Relaxed point defects in HfTi2C3 (Immm)

Each is one defect in a periodic cell, named by the atoms that it adds and removes. Nearby atoms may have rearranged, and its site needn't be the most stable one. Unless it was free, the lattice is the bulk crystal's, which may come from another functional.

One interstitial Be atom (BeC36Hf12Ti24), relaxed in r2SCAN with the lattice free:
73
Lattice="0 8.9374 -0.0058 0 -4.4625 -9.4402 -9.4599 8.9312 9.4373" pbc="T T T"
C -1.575 0.02 -7.836
C -1.575 4.467 -7.785
C -0.066 -2.297 -6.359
Be -1.575 5.505 -6.395
C -3.085 6.641 -6.364
Ti -3.142 -0.002 -6.302
Ti -0.008 -0.002 -6.302
C -1.575 4.515 -4.808
C -1.575 0.032 -4.724
Hf -1.575 2.254 -4.739
Hf -4.715 6.682 -4.729
C -4.719 8.916 -4.737
Hf -1.575 6.794 -4.57
Ti -3.163 0.025 -3.121
C -6.317 2.222 -3.091
C -3.153 2.236 -3.098
Ti -6.309 4.45 -3.142
Ti -3.16 4.464 -3.143
C -6.293 6.69 -3.094
C -3.167 6.712 -3.065
Ti -6.301 8.919 -3.145
C -4.728 4.463 -1.655
C -1.575 4.475 -1.668
C -1.575 0.012 -1.622
Ti -4.736 2.226 -1.585
Ti -1.575 2.249 -1.622
Ti -4.735 6.703 -1.587
C -4.727 8.936 -1.637
Ti -1.575 6.723 -1.545
C -3.152 2.25 -0.023
Hf -9.458 4.474 0.005
Hf -6.301 4.455 -0.017
Hf -3.165 4.491 -0.035
C -6.316 6.689 -0.004
C -3.148 6.708 -0.002
C -0.002 6.708 -0.002
Hf -6.309 8.924 -0.02
Hf -3.152 8.943 0.003
C -6.294 11.158 -0.007
Ti -1.575 2.388 1.393
C -4.722 4.452 1.624
Ti -7.889 6.69 1.572
Ti -4.763 6.667 1.56
Ti -1.575 6.707 1.564
C -7.889 8.92 1.621
C -4.758 8.903 1.617
Ti -7.848 11.136 1.557
Ti -4.722 11.159 1.569
C -7.852 13.371 1.615
C -6.33 6.673 3.077
C -3.177 6.669 3.084
Ti -3.371 8.786 3.146
Ti -6.357 8.898 3.13
C -9.434 11.138 3.081
C -6.281 11.142 3.074
Ti -9.239 13.255 3.143
Ti -6.253 13.367 3.127
Hf -7.895 6.675 4.714
Hf -4.758 6.659 4.731
C -7.891 8.91 4.706
C -4.755 8.899 4.715
Hf -7.852 11.127 4.728
C -7.855 13.368 4.712
Ti -9.447 8.956 6.316
C -9.457 11.168 6.339
Ti -9.45 13.395 6.294
C -9.443 15.643 6.372
C -7.883 8.93 7.806
C -7.882 13.395 7.783
Ti -7.875 15.634 7.85
Ti -7.874 11.158 7.852
C -9.458 11.181 9.415
Hf -9.445 13.422 9.402
